Relaxed structures from a DFT study of the fcc Rh(111) / 1 atomic plane of hcp Ti(0001) / fcc Rh(111) junction

They can include metastable forms and reference structures, such as a clean host or a free molecule. Learned potentials proposed many of the starting structures, and made any amorphous part.

The stack (Rh157Ti13), relaxed in r2SCAN under constraints:
170
Lattice="10.6948 0 0 -5.3474 9.262 0 0 0 35" pbc="T T F"
Rh 0 1.544 6.5
Rh 2.674 1.544 6.5
Rh 5.347 1.544 6.5
Rh 8.021 1.544 6.5
Rh -1.337 3.859 6.5
Rh 1.337 3.859 6.5
Rh 4.011 3.859 6.5
Rh 6.684 3.859 6.5
Rh -2.674 6.175 6.5
Rh 0 6.175 6.5
Rh 2.674 6.175 6.5
Rh 5.347 6.175 6.5
Rh -4.011 8.49 6.5
Rh -1.337 8.49 6.5
Rh 1.337 8.49 6.5
Rh 4.011 8.49 6.5
Rh 1.337 0.772 8.7
Rh 4.011 0.772 8.7
Rh 6.684 0.772 8.7
Rh 9.358 0.772 8.7
Rh 0 3.087 8.7
Rh 2.674 3.087 8.7
Rh 5.347 3.087 8.7
Rh 8.021 3.087 8.7
Rh -1.337 5.403 8.7
Rh 1.337 5.403 8.7
Rh 4.011 5.403 8.7
Rh 6.684 5.403 8.7
Rh -2.674 7.718 8.7
Rh 0 7.718 8.7
Rh 2.674 7.718 8.7
Rh 5.347 7.718 8.7
Rh -1.326 2.322 10.848
Rh 6.671 2.323 10.849
Rh 2.67 9.248 10.849
Rh 2.669 0.002 10.884
Rh 1.34 2.323 10.88
Rh 3.995 2.326 10.879
Rh -2.674 4.639 10.858
Rh 0.014 4.638 10.878
Rh 2.67 4.631 10.896
Rh 5.337 4.631 10.88
Rh -1.336 6.948 10.883
Rh 1.339 6.938 10.878
Rh 4.006 6.929 10.879
Rh 6.682 6.943 10.884
Rh -5.344 9.255 10.858
Rh -0.011 9.259 10.858
Rh -0.018 1.523 13.029
Rh 5.33 1.538 13.015
Rh 8.02 1.544 13.001
Rh -1.336 3.877 13.015
Rh 6.71 3.857 13.029
Rh 1.324 8.515 13.029
Rh 4.023 8.48 13.016
Rh 2.649 1.552 13.12
Rh 1.32 3.853 13.138
Rh 4.023 3.85 13.136
Rh -2.653 6.164 13.082
Rh 0.015 6.193 13.118
Rh 2.674 6.192 13.136
Rh 5.353 6.152 13.12
Rh -4.033 8.479 13.082
Rh -1.338 8.516 13.081
Rh 9.285 0.675 15.231
Rh 6.636 0.879 15.23
Rh 8.14 3.07 15.23
Rh -3.91 6.84 15.336
Rh -1.29 7.09 15.335
Rh -2.816 9.234 15.335
Rh 4.107 2.126 15.379
Rh 0.979 2.207 15.419
Rh 5.621 4.381 15.417
Rh -0.212 4.648 15.379
Rh 2.675 4.629 15.406
Rh 4.132 7.124 15.379
Rh 1.422 7.305 15.416
Ti 4.868 0.128 16.731
Ti -2.324 4.988 16.725
Ti 5.481 8.786 16.729
Ti -1.025 2.247 17.135
Ti 6.593 2.621 17.134
Ti 2.459 9.029 17.135
Ti 2.253 1.407 17.297
Ti 3.986 3.563 17.328
Ti 1.093 4.033 17.328
Ti 5.681 5.881 17.299
Ti 2.946 6.301 17.325
Ti 0.091 6.611 17.297
Ti -2.675 7.72 17.457
Rh 9.363 0.739 19.104
Rh 3.997 0.771 19.085
Rh 6.659 0.789 19.105
Rh 8.053 3.105 19.106
Rh -1.327 5.419 19.082
Rh 5.363 7.706 19.087
Rh 1.271 0.686 19.299
Rh -0.027 3.056 19.342
Rh 2.636 3.075 19.344
Rh 5.395 3.077 19.342
Rh 1.349 5.447 19.344
Rh 4.045 5.374 19.344
Rh 6.799 5.384 19.297
Rh -0.033 7.824 19.296
Rh 2.667 7.762 19.341
Rh -2.668 7.718 19.667
Rh 5.336 1.544 21.536
Rh 8.023 1.545 21.459
Rh -1.329 3.872 21.535
Rh 4.022 8.481 21.535
Rh -0.004 1.543 21.566
Rh 2.665 1.537 21.555
Rh 1.339 3.869 21.59
Rh 4.007 3.854 21.592
Rh 6.691 3.855 21.567
Rh 0.001 6.188 21.554
Rh 2.685 6.172 21.592
Rh 5.361 6.17 21.554
Rh 1.342 8.497 21.566
Rh -2.66 6.144 21.655
Rh -4.041 8.494 21.654
Rh -1.313 8.519 21.653
Rh 2.67 0.005 23.796
Rh 5.363 0.011 23.786
Rh 8.025 0.009 23.751
Rh 10.68 0.006 23.784
Rh 1.33 2.315 23.772
Rh 4.012 2.31 23.769
Rh 6.694 2.308 23.751
Rh 9.35 2.312 23.751
Rh -0.002 4.634 23.768
Rh 2.675 4.631 23.778
Rh 5.354 4.623 23.773
Rh 8.026 4.613 23.785
Rh -1.328 6.948 23.796
Rh 4.018 6.948 23.769
Rh 6.684 6.938 23.797
Rh 1.342 6.954 23.772
Rh 1.341 0.772 25.945
Rh 4.015 0.772 25.945
Rh 6.688 0.772 25.945
Rh 9.362 0.772 25.945
Rh 0.004 3.087 25.945
Rh 2.678 3.087 25.945
Rh 5.352 3.087 25.945
Rh 8.025 3.087 25.945
Rh -1.333 5.403 25.945
Rh 1.341 5.403 25.945
Rh 4.015 5.403 25.945
Rh 6.688 5.403 25.945
Rh -2.669 7.718 25.945
Rh 0.004 7.718 25.945
Rh 2.678 7.718 25.945
Rh 5.352 7.718 25.945
Rh 0.004 1.544 28.145
Rh 2.678 1.544 28.145
Rh 5.352 1.544 28.145
Rh 8.025 1.544 28.145
Rh -1.333 3.859 28.145
Rh 1.341 3.859 28.145
Rh 4.015 3.859 28.145
Rh 6.688 3.859 28.145
Rh -2.669 6.175 28.145
Rh 0.004 6.175 28.145
Rh 2.678 6.175 28.145
Rh 5.352 6.175 28.145
Rh -4.006 8.49 28.145
Rh -1.333 8.49 28.145
Rh 1.341 8.49 28.145
Rh 4.015 8.49 28.145

The stack (Rh157Ti13), relaxed in r2SCAN under constraints:
170
Lattice="10.6948 0 0 -5.3474 9.262 0 0 0 35" pbc="T T F"
Rh 1.241 0.347 6.5
Rh 3.915 0.347 6.5
Rh 6.589 0.347 6.5
Rh 9.262 0.347 6.5
Rh -0.096 2.663 6.5
Rh 2.578 2.663 6.5
Rh 5.252 2.663 6.5
Rh 7.925 2.663 6.5
Rh -1.432 4.978 6.5
Rh 1.241 4.978 6.5
Rh 3.915 4.978 6.5
Rh 6.589 4.978 6.5
Rh -2.769 7.294 6.5
Rh -0.096 7.294 6.5
Rh 2.578 7.294 6.5
Rh 5.252 7.294 6.5
Rh 1.241 1.891 8.7
Rh 3.915 1.891 8.7
Rh 6.589 1.891 8.7
Rh 9.262 1.891 8.7
Rh -0.096 4.207 8.7
Rh 2.578 4.207 8.7
Rh 5.252 4.207 8.7
Rh 7.925 4.207 8.7
Rh -1.432 6.522 8.7
Rh 1.241 6.522 8.7
Rh 3.915 6.522 8.7
Rh 6.589 6.522 8.7
Rh -2.769 8.837 8.7
Rh -0.096 8.837 8.7
Rh 2.578 8.837 8.7
Rh 5.252 8.837 8.7
Rh -1.434 8.066 10.833
Rh -0.096 1.118 10.866
Rh 2.574 1.123 10.861
Rh 5.261 1.123 10.87
Rh 7.921 1.118 10.866
Rh -1.434 3.437 10.866
Rh 1.242 3.435 10.868
Rh 3.917 3.44 10.906
Rh 6.585 3.437 10.868
Rh -2.773 5.748 10.861
Rh -0.099 5.739 10.869
Rh 2.579 5.744 10.906
Rh 5.243 5.751 10.906
Rh -4.117 8.073 10.87
Rh 1.243 8.066 10.861
Rh 3.912 8.063 10.868
Rh 3.931 0.404 12.984
Rh -2.827 7.281 12.985
Rh -0.055 7.251 12.984
Rh 6.588 0.329 13.09
Rh 9.272 0.348 13.051
Rh 1.256 0.357 13.089
Rh -0.103 2.672 13.053
Rh 2.583 2.676 13.081
Rh 5.26 2.657 13.118
Rh 7.919 2.654 13.051
Rh -1.449 4.988 13.09
Rh 1.23 4.973 13.117
Rh 6.574 4.977 13.08
Rh 2.585 7.283 13.081
Rh 5.252 7.305 13.116
Rh 3.914 4.979 13.194
Rh -1.429 8.065 14.945
Rh -0.065 1.147 15.306
Rh 7.936 1.08 15.307
Rh -1.472 3.447 15.307
Rh 1.288 3.444 15.32
Rh 6.558 3.471 15.319
Rh 3.902 8.021 15.318
Rh 2.69 1.136 15.351
Rh -2.838 5.837 15.353
Rh 1.203 7.961 15.355
Rh 5.258 1.103 15.566
Rh 3.945 3.415 15.575
Rh 2.548 5.734 15.57
Rh -0.111 5.754 15.571
Rh 5.254 5.786 15.57
Rh -4.093 8.079 15.567
Ti -1.438 8.068 17.161
Ti 9.533 0.224 17.319
Ti 1.573 0.645 17.343
Ti 7.678 2.49 17.319
Ti -0.125 2.963 17.319
Ti -1.856 5.12 17.346
Ti 1.326 9.175 17.344
Ti 2.482 3.903 17.525
Ti 5.562 4.28 17.525
Ti 3.693 6.758 17.524
Ti 4.262 1.539 17.921
Ti 0.755 6.4 17.923
Ti -3.977 7.004 17.92
Rh 9.259 1.894 19.247
Rh 1.495 2.137 19.236
Rh 7.582 4.311 19.238
Rh 2.657 8.494 19.235
Rh 6.374 1.877 19.272
Rh -0.008 4.401 19.271
Rh -1.58 6.558 19.307
Rh -0.055 8.699 19.306
Rh 5.369 8.666 19.27
Rh -2.672 8.95 19.308
Rh 4.03 3.45 19.424
Rh 2.529 5.645 19.424
Rh 5.181 5.849 19.425
Rh 6.604 0.332 21.527
Rh 9.265 0.334 21.513
Rh 1.248 0.374 21.528
Rh -0.083 2.678 21.513
Rh 7.908 2.673 21.514
Rh -1.457 4.977 21.528
Rh 3.935 0.363 21.565
Rh 5.253 2.649 21.635
Rh 2.602 2.67 21.619
Rh 1.224 4.989 21.635
Rh 6.573 5.003 21.62
Rh -2.791 7.312 21.565
Rh -0.098 7.273 21.565
Rh 2.568 7.274 21.618
Rh 5.265 7.309 21.636
Rh 3.914 4.983 21.651
Rh 1.232 1.895 23.77
Rh 3.917 1.887 23.79
Rh 6.604 1.888 23.77
Rh 9.263 1.895 23.752
Rh -0.111 4.202 23.771
Rh 2.566 4.202 23.801
Rh 5.264 4.205 23.801
Rh 7.93 4.203 23.77
Rh -1.436 6.525 23.764
Rh 1.233 6.529 23.79
Rh 3.913 6.541 23.801
Rh 6.595 6.532 23.791
Rh -2.769 8.845 23.765
Rh -0.093 8.84 23.764
Rh 2.583 8.85 23.769
Rh 5.251 8.859 23.771
Rh -0.098 1.123 25.948
Rh 2.576 1.123 25.948
Rh 5.25 1.123 25.948
Rh 7.923 1.123 25.948
Rh -1.435 3.439 25.948
Rh 1.239 3.439 25.948
Rh 3.913 3.439 25.948
Rh 6.586 3.439 25.948
Rh -2.772 5.754 25.948
Rh -0.098 5.754 25.948
Rh 2.576 5.754 25.948
Rh 5.25 5.754 25.948
Rh -4.108 8.07 25.948
Rh -1.435 8.07 25.948
Rh 1.239 8.07 25.948
Rh 3.913 8.07 25.948
Rh 1.239 0.351 28.148
Rh 3.913 0.351 28.148
Rh 6.586 0.351 28.148
Rh 9.26 0.351 28.148
Rh -0.098 2.667 28.148
Rh 2.576 2.667 28.148
Rh 5.25 2.667 28.148
Rh 7.923 2.667 28.148
Rh -1.435 4.982 28.148
Rh 1.239 4.982 28.148
Rh 3.913 4.982 28.148
Rh 6.586 4.982 28.148
Rh -2.772 7.298 28.148
Rh -0.098 7.298 28.148
Rh 2.576 7.298 28.148
Rh 5.25 7.298 28.148

One of the parted halves (Rh80Ti13), relaxed in r2SCAN with the first 32 atoms held:
93
Lattice="10.6948 0 0 -5.3474 9.262 0 0 0 35" pbc="T T F"
Rh 0 1.544 6.5
Rh 2.674 1.544 6.5
Rh 5.347 1.544 6.5
Rh 8.021 1.544 6.5
Rh -1.337 3.859 6.5
Rh 1.337 3.859 6.5
Rh 4.011 3.859 6.5
Rh 6.684 3.859 6.5
Rh -2.674 6.175 6.5
Rh 0 6.175 6.5
Rh 2.674 6.175 6.5
Rh 5.347 6.175 6.5
Rh -4.011 8.49 6.5
Rh -1.337 8.49 6.5
Rh 1.337 8.49 6.5
Rh 4.011 8.49 6.5
Rh 1.337 0.772 8.7
Rh 4.011 0.772 8.7
Rh 6.684 0.772 8.7
Rh 9.358 0.772 8.7
Rh 0 3.087 8.7
Rh 2.674 3.087 8.7
Rh 5.347 3.087 8.7
Rh 8.021 3.087 8.7
Rh -1.337 5.403 8.7
Rh 1.337 5.403 8.7
Rh 4.011 5.403 8.7
Rh 6.684 5.403 8.7
Rh -2.674 7.718 8.7
Rh 0 7.718 8.7
Rh 2.674 7.718 8.7
Rh 5.347 7.718 8.7
Rh 0.01 0.009 10.872
Rh 8.027 0.003 10.853
Rh -1.329 2.323 10.866
Rh 1.339 2.318 10.885
Rh 3.996 2.319 10.868
Rh 6.675 2.32 10.852
Rh -0.002 4.625 10.885
Rh 2.665 4.633 10.886
Rh 5.331 4.636 10.873
Rh 8.011 4.627 10.872
Rh -1.337 6.932 10.872
Rh 1.337 6.933 10.866
Rh 6.682 6.946 10.87
Rh 4.009 6.955 10.872
Rh -2.669 9.257 10.872
Rh -0.004 9.252 10.852
Rh 5.322 1.54 13.012
Rh 8.03 1.568 13.013
Rh 1.35 8.469 13.012
Rh 2.68 1.52 13.097
Rh 0.008 1.551 13.091
Rh -1.362 3.867 13.095
Rh 1.336 3.859 13.11
Rh 4 3.863 13.093
Rh 6.649 3.872 13.062
Rh -2.687 6.166 13.075
Rh 0.001 6.165 13.091
Rh 2.691 6.192 13.094
Rh 5.345 6.191 13.076
Rh -3.995 8.484 13.076
Rh -1.331 8.455 13.064
Rh 4.037 8.514 13.062
Rh 6.687 0.769 15.066
Rh 4.054 0.698 15.386
Rh 1.357 0.808 15.416
Rh 9.334 0.867 15.402
Rh 5.28 3.015 15.402
Rh -0.006 3.123 15.414
Rh 2.648 3.064 15.413
Rh 7.936 3.085 15.38
Rh -1.321 5.368 15.411
Rh 1.373 5.391 15.405
Rh 3.974 5.403 15.419
Rh 6.616 5.385 15.353
Rh -2.624 7.668 15.355
Rh 0.096 7.693 15.41
Rh 2.718 7.791 15.377
Rh 5.368 7.788 15.355
Ti 6.676 0.783 17.262
Ti -2.756 5.763 17.302
Ti 5.022 6.457 17.305
Ti -3.612 8.637 17.303
Ti 0.908 2.194 17.438
Ti 8.84 2.873 17.444
Ti 2.982 4.325 17.432
Ti 0.101 5.068 17.419
Ti 2.075 7.123 17.437
Ti 3.784 1.598 17.451
Ti 5.969 3.675 17.457
Ti -0.823 7.987 17.463
Ti 4.195 9.205 17.461

One of the parted halves (Rh80Ti13, net moment 21.2 μB), relaxed in r2SCAN with the first 32 atoms held:
93
Lattice="10.6948 0 0 -5.3474 9.262 0 0 0 35" pbc="T T F"
Rh 0 1.544 6.5
Rh 2.674 1.544 6.5
Rh 5.347 1.544 6.5
Rh 8.021 1.544 6.5
Rh -1.337 3.859 6.5
Rh 1.337 3.859 6.5
Rh 4.011 3.859 6.5
Rh 6.684 3.859 6.5
Rh -2.674 6.175 6.5
Rh 0 6.175 6.5
Rh 2.674 6.175 6.5
Rh 5.347 6.175 6.5
Rh -4.011 8.49 6.5
Rh -1.337 8.49 6.5
Rh 1.337 8.49 6.5
Rh 4.011 8.49 6.5
Rh 1.337 0.772 8.7
Rh 4.011 0.772 8.7
Rh 6.684 0.772 8.7
Rh 9.358 0.772 8.7
Rh 0 3.087 8.7
Rh 2.674 3.087 8.7
Rh 5.347 3.087 8.7
Rh 8.021 3.087 8.7
Rh -1.337 5.403 8.7
Rh 1.337 5.403 8.7
Rh 4.011 5.403 8.7
Rh 6.684 5.403 8.7
Rh -2.674 7.718 8.7
Rh 0 7.718 8.7
Rh 2.674 7.718 8.7
Rh 5.347 7.718 8.7
Rh 0.007 0.011 10.867
Rh 2.682 0.005 10.877
Rh 8.018 -0.001 10.864
Rh 1.336 2.318 10.882
Rh 4.003 2.316 10.882
Rh 6.666 2.318 10.867
Rh 9.347 2.316 10.87
Rh -0.003 4.618 10.877
Rh 2.671 4.628 10.882
Rh 5.333 4.638 10.877
Rh 8.009 4.63 10.87
Rh -1.335 6.938 10.87
Rh 1.339 6.931 10.867
Rh -4.009 6.954 10.871
Rh 4.013 6.954 10.871
Rh 0 9.254 10.869
Rh 7.984 1.553 13.04
Rh 1.345 8.456 13.039
Rh 4.034 8.518 13.041
Rh 2.675 1.539 13.098
Rh 5.333 1.526 13.07
Rh -0.011 1.564 13.074
Rh -1.37 3.859 13.074
Rh 1.331 3.861 13.097
Rh 4.011 3.864 13.098
Rh 6.661 3.878 13.064
Rh -0.006 6.147 13.065
Rh -2.675 6.174 13.065
Rh 2.695 6.175 13.074
Rh 5.361 6.203 13.074
Rh -3.986 8.499 13.065
Rh -1.322 8.462 13.074
Rh 6.649 0.698 15.286
Rh 9.31 0.843 15.3
Rh 7.91 3.071 15.348
Rh 2.755 7.729 15.297
Rh 3.985 0.742 15.434
Rh 1.31 0.857 15.377
Rh 5.283 3.02 15.373
Rh -0.009 3.124 15.431
Rh -1.362 5.355 15.366
Rh 1.426 5.383 15.374
Rh 4.045 5.396 15.434
Rh 6.655 5.447 15.365
Rh 0.069 7.633 15.352
Rh -2.621 7.719 15.366
Rh 5.387 7.821 15.351
Rh 2.671 3.086 15.453
Ti 6.024 4.057 17.338
Ti 0.153 5.481 17.339
Ti -2.672 6.165 17.339
Ti -3.496 8.952 17.34
Ti 9.742 0.304 17.419
Ti 6.885 1.317 17.411
Ti -1.726 3.306 17.375
Ti 5.084 6.774 17.376
Ti 2.093 7.588 17.419
Ti -0.671 8.408 17.382
Ti 3.926 1.96 17.463
Ti 1.084 2.549 17.462
Ti 3.018 4.713 17.46

One of the parted halves (Rh80), relaxed in r2SCAN with the first 32 atoms held:
80
Lattice="10.6948 0 0 -5.3474 9.262 0 0 0 35" pbc="T T F"
Rh 1.328 0.771 26.123
Rh 4.002 0.771 26.123
Rh 6.676 0.771 26.123
Rh 9.349 0.771 26.123
Rh -0.009 3.086 26.123
Rh 2.665 3.086 26.123
Rh 5.339 3.086 26.123
Rh 8.013 3.086 26.123
Rh -1.345 5.402 26.123
Rh 1.328 5.402 26.123
Rh 4.002 5.402 26.123
Rh 6.676 5.402 26.123
Rh -2.682 7.717 26.123
Rh -0.009 7.717 26.123
Rh 2.665 7.717 26.123
Rh 5.339 7.717 26.123
Rh -0.009 1.542 28.324
Rh 2.665 1.542 28.324
Rh 5.339 1.542 28.324
Rh 8.013 1.542 28.324
Rh -1.345 3.858 28.324
Rh 1.328 3.858 28.324
Rh 4.002 3.858 28.324
Rh 6.676 3.858 28.324
Rh -2.682 6.173 28.324
Rh -0.009 6.173 28.324
Rh 2.665 6.173 28.324
Rh 5.339 6.173 28.324
Rh -4.019 8.489 28.324
Rh -1.345 8.489 28.324
Rh 1.328 8.489 28.324
Rh 4.002 8.489 28.324
Rh 1.33 0.77 19.576
Rh 4.004 0.77 19.577
Rh 6.678 0.77 19.577
Rh 9.351 0.77 19.576
Rh -0.007 3.086 19.576
Rh 2.667 3.086 19.577
Rh 5.341 3.086 19.577
Rh 8.014 3.086 19.577
Rh -1.344 5.402 19.576
Rh 1.33 5.402 19.577
Rh 4.004 5.401 19.577
Rh 6.678 5.401 19.577
Rh -2.68 7.717 19.576
Rh -0.006 7.717 19.577
Rh 2.667 7.717 19.577
Rh 5.341 7.717 19.576
Rh -0.01 1.543 21.737
Rh 2.664 1.543 21.737
Rh 5.338 1.543 21.737
Rh 8.011 1.543 21.737
Rh -1.347 3.859 21.737
Rh 1.327 3.859 21.737
Rh 4.001 3.859 21.737
Rh 6.674 3.859 21.737
Rh -2.683 6.174 21.737
Rh -0.01 6.174 21.737
Rh 2.664 6.174 21.737
Rh 5.338 6.174 21.737
Rh -4.02 8.49 21.737
Rh -1.347 8.49 21.737
Rh 1.327 8.49 21.737
Rh 4.001 8.49 21.737
Rh 2.665 -0.001 23.933
Rh 5.338 -0.001 23.933
Rh 8.012 -0.001 23.933
Rh 10.686 -0.001 23.932
Rh 1.328 2.315 23.933
Rh 4.002 2.315 23.933
Rh 6.675 2.315 23.933
Rh 9.349 2.314 23.932
Rh -0.009 4.63 23.933
Rh 2.664 4.63 23.932
Rh 5.338 4.63 23.933
Rh 8.012 4.63 23.933
Rh -1.346 6.946 23.933
Rh 1.328 6.946 23.932
Rh 4.001 6.946 23.932
Rh 6.675 6.946 23.933
